Relaxed structures from a DFT study of S substituting for Ti at the (113) twin boundary in C54 TiSi2

They can include metastable forms and reference structures, such as a clean host or a free molecule. Learned potentials proposed many of the starting structures, and made any amorphous part.

A bicrystal and its third vector (SSi96Ti47), relaxed in r2SCAN:
144
Lattice="9.5151 0 0.0028 3.6002 7.5218 0.005 0.0084 0.0149 28.5746" pbc="T T T"
Si 4.848 6.026 0.621
Si 9.605 6.025 0.622
Si 2.336 2.709 0.801
Si 7.093 2.707 0.798
Si 7.171 7.114 0.99
Si 11.927 7.114 0.993
Ti 4.741 3.604 1.323
Ti 9.497 3.605 1.325
Ti 1.099 0.751 1.963
Ti 5.856 0.752 1.961
Si 2.355 4.861 2.134
Si 7.114 4.859 2.132
Si 3.531 1.888 2.764
Si 8.289 1.889 2.763
Si 4.795 5.919 3.017
Si 9.559 5.915 3.018
Si 5.932 3.065 3.51
Si 10.688 3.069 3.513
Ti 7.148 7.047 3.673
Ti 11.903 7.048 3.673
Ti 3.536 4.155 4.31
Ti 8.294 4.157 4.311
Si 1.135 0.713 4.498
Si 5.891 0.711 4.497
Si 5.937 5.314 5.125
Si 10.69 5.316 5.134
Si 3.582 1.806 5.27
Si 8.337 1.809 5.267
Si 3.604 6.422 5.84
Si 8.363 6.42 5.853
Ti 5.94 2.948 6.048
Ti 10.701 2.95 6.055
Ti 2.358 0.049 6.634
Ti 7.117 0.047 6.631
Si 3.53 4.115 6.853
Si 8.31 4.111 6.852
Si 4.71 1.188 7.422
Si 9.474 1.191 7.414
Si 5.978 5.217 7.614
Si 10.746 5.208 7.638
Si 2.403 2.311 8.186
Si 7.165 2.293 8.172
Ti 3.567 6.364 8.385
Ti 8.355 6.357 8.41
Ti 4.762 3.446 8.971
Ti 9.512 3.463 9.014
Si 5.945 7.514 9.179
Si 10.678 7.504 9.193
Si 2.316 4.63 9.84
Si 7.153 4.593 9.755
Si 4.804 1.073 9.931
Si 9.529 1.103 9.91
Si 4.807 5.711 10.471
Ti 2.389 2.249 10.723
Ti 7.133 2.26 10.693
Si 9.536 5.743 10.676
Ti 11.968 6.825 11.316
Ti 7.124 6.843 11.373
Si 4.75 3.445 11.532
Si 9.535 3.449 11.599
Si 5.99 0.376 12.037
Si 1.155 0.455 12.017
Si 7.093 4.405 12.278
Si 2.519 4.377 12.478
Si 3.81 1.53 12.634
Si 8.46 1.537 12.638
Ti 4.765 5.572 12.971
Ti 1.255 2.546 13.79
Ti 6.016 2.549 13.755
Si 12.03 6.598 13.775
Si 6.331 7.254 13.92
S 8.634 6.046 14.295
Si 8.316 1.539 14.899
Si 10.694 4.87 14.922
Si 3.83 1.605 14.951
Si 5.972 4.857 15.052
Si 6.039 0.424 15.393
Si 1.032 0.465 15.464
Ti 3.611 3.969 15.586
Ti 8.377 3.989 15.64
Ti 11.985 6.762 16.245
Ti 7.328 6.779 16.27
Si 10.801 2.713 16.436
Si 6.033 2.73 16.455
Si 4.842 5.639 17.073
Si 9.685 5.607 17.139
Si 3.554 1.618 17.349
Si 8.333 1.604 17.326
Si 2.435 4.499 17.809
Si 7.202 4.506 17.833
Ti 1.229 0.493 18.002
Ti 5.981 0.493 17.991
Ti 4.83 3.394 18.622
Ti 9.597 3.379 18.617
Si 7.25 6.829 18.829
Si 12.005 6.831 18.811
Si 7.199 2.231 19.443
Si 2.431 2.238 19.451
Si 4.795 5.741 19.584
Si 9.549 5.732 19.607
Si 4.774 1.126 20.166
Si 9.526 1.125 20.166
Ti 2.439 4.597 20.364
Ti 7.191 4.594 20.373
Ti 6.019 7.5 20.953
Ti 10.777 7.498 20.955
Si 4.835 3.436 21.168
Si 9.594 3.437 21.171
Si 3.663 6.351 21.74
Si 8.417 6.351 21.75
Si 2.39 2.336 21.943
Si 7.147 2.335 21.942
Si 5.965 5.239 22.495
Si 10.729 5.235 22.496
Ti 4.793 1.181 22.708
Ti 9.553 1.18 22.708
Ti 3.612 4.096 23.311
Ti 8.369 4.097 23.312
Si 2.443 0.023 23.496
Si 7.201 0.021 23.495
Si 6.01 2.932 24.122
Si 10.769 2.931 24.125
Si 3.585 6.463 24.26
Si 8.344 6.464 24.262
Si 3.565 1.828 24.835
Si 8.323 1.828 24.832
Ti 6.013 5.277 25.03
Ti 10.77 5.278 25.032
Ti 1.211 0.729 25.643
Ti 5.97 0.728 25.642
Si 3.629 4.089 25.882
Si 8.386 4.089 25.884
Si 7.166 7.086 26.427
Si 11.922 7.084 26.427
Si 5.86 3.136 26.791
Si 10.617 3.136 26.791
Si 4.654 6.015 26.934
Si 9.414 6.015 26.937
Ti 3.607 1.893 27.37
Ti 8.364 1.891 27.368
Si 1.194 0.942 28.077
Si 5.95 0.941 28.075
Ti 2.412 4.942 28.074
Ti 7.171 4.943 28.075
